Relaxed point defects in N5Hf3CaSm (P63mc)

Each is one defect in a periodic cell, named by the atoms that it adds and removes. Nearby atoms may have rearranged, and its site needn't be the most stable one. Unless it was free, the lattice is the bulk crystal's, which may come from another functional.

O in place of one N atom (Ca14Hf42N69OSm14), relaxed in r2SCAN:
140
Lattice="-8.1857 -2.8356 0 6.5486 -5.6712 0 0 0 28.0022" pbc="T T T"
N -1.637 -6.616 0.02
N 1.638 -6.615 0.023
N -6.548 -3.779 0.022
N -3.276 -3.781 0.023
N -0.002 -3.781 0.022
N 3.276 -3.782 0.022
N -1.636 -0.946 0.023
Hf -0.001 -7.562 1.432
Hf -4.91 -4.726 1.434
Hf -1.636 -4.726 1.432
Hf 1.637 -4.727 1.434
Hf 4.911 -4.725 1.432
Hf -3.274 -1.89 1.435
Hf -0.001 -1.89 1.434
N -3.275 -5.671 2.525
N 0 -5.671 2.525
N 3.274 -5.672 2.525
N -4.911 -2.836 2.525
N -1.637 -2.835 2.525
N 1.637 -2.836 2.522
N 0 0 2.525
Ca -1.637 -6.616 4.2
Ca 1.637 -6.617 4.201
Ca -6.549 -3.78 4.201
Ca -3.274 -3.781 4.201
Ca 0 -3.781 4.201
Ca 3.275 -3.781 4.201
Ca -1.637 -0.945 4.201
N 0 -7.562 5.745
N -4.911 -4.726 5.745
N -1.637 -4.726 5.745
N 1.637 -4.726 5.745
N 4.911 -4.726 5.745
N -3.274 -1.89 5.745
N 0 -1.89 5.745
Hf -3.274 -5.671 6.952
Hf 0 -5.671 6.952
Hf 3.274 -5.671 6.952
Hf -4.911 -2.836 6.952
Hf -1.637 -2.836 6.952
Hf 1.637 -2.836 6.952
Hf 0 0 6.952
N -1.637 -6.616 8.146
N 1.637 -6.616 8.146
N -6.549 -3.781 8.146
N -3.274 -3.781 8.146
N 0 -3.781 8.146
N 3.274 -3.781 8.146
N -1.637 -0.945 8.146
Sm 0 -7.562 9.803
Sm -4.912 -4.726 9.803
Sm -1.637 -4.726 9.803
Sm 1.637 -4.726 9.803
Sm 4.911 -4.726 9.803
Sm -3.274 -1.89 9.803
Sm 0 -1.891 9.803
N -3.275 -5.671 11.487
N 0 -5.671 11.487
N 3.274 -5.671 11.488
N -4.911 -2.836 11.488
N -1.637 -2.836 11.488
N 1.637 -2.836 11.488
N 0 0 11.487
Hf -1.637 -6.616 12.561
Hf 1.637 -6.616 12.562
Hf -6.549 -3.781 12.562
Hf -3.275 -3.781 12.562
Hf 0 -3.781 12.562
Hf 3.275 -3.781 12.562
Hf -1.637 -0.945 12.562
N -0.001 -7.561 14.026
N -4.909 -4.726 14.027
N -1.637 -4.727 14.026
N 1.636 -4.728 14.027
N 4.912 -4.725 14.026
N -3.274 -1.89 14.028
N -0.001 -1.889 14.027
Hf -1.637 -6.616 15.431
Hf 1.639 -6.615 15.433
Hf -6.55 -3.781 15.433
Hf -3.277 -3.78 15.433
Hf 0.001 -3.782 15.433
Hf 3.275 -3.78 15.433
Hf -1.637 -0.948 15.433
N -1.637 -8.503 16.541
N -3.271 -5.673 16.541
N -0.004 -5.673 16.541
N 3.278 -5.669 16.536
N -4.915 -2.833 16.536
N -1.638 -2.84 16.536
N 1.637 -2.836 16.527
Ca 0.003 -7.564 18.178
Ca -4.915 -4.721 18.185
Ca -1.637 -4.722 18.178
Ca 1.643 -4.726 18.185
Ca 4.908 -4.727 18.178
Ca -3.274 -1.89 18.186
Ca -0.003 -1.896 18.185
O -1.637 -6.616 19.695
N 1.624 -6.615 19.738
N -6.565 -3.772 19.738
N -3.269 -3.793 19.738
N 0.001 -3.799 19.738
N 3.29 -3.771 19.738
N -1.629 -0.934 19.738
Hf 3.298 -5.674 20.945
Hf -1.651 -2.854 20.945
Hf -4.92 -2.814 20.945
Hf 1.637 -2.836 20.935
Hf -3.331 -5.639 20.982
Hf 0.056 -5.638 20.982
Hf 0.001 -0.065 20.982
N -0.009 -7.556 22.115
N -4.903 -4.734 22.124
N -1.638 -4.737 22.115
N 1.626 -4.73 22.124
N 4.921 -4.721 22.115
N -3.274 -1.89 22.129
N 0.002 -1.879 22.124
Sm -1.637 -6.616 23.793
Sm 1.637 -6.619 23.804
Sm -6.54 -3.782 23.804
Sm -3.272 -3.779 23.804
Sm -0.003 -3.773 23.804
Sm 3.269 -3.788 23.804
Sm -1.64 -0.944 23.804
N -3.275 -5.672 25.487
N 0 -5.67 25.487
N 3.273 -5.673 25.49
N -4.91 -2.836 25.49
N -1.638 -2.834 25.49
N 1.637 -2.836 25.492
N 0.001 -0.001 25.487
Hf -0.001 -7.562 26.559
Hf -4.911 -4.726 26.56
Hf -1.636 -4.727 26.559
Hf 1.637 -4.726 26.56
Hf 4.912 -4.725 26.559
Hf -3.274 -1.89 26.561
Hf 0 -1.89 26.56
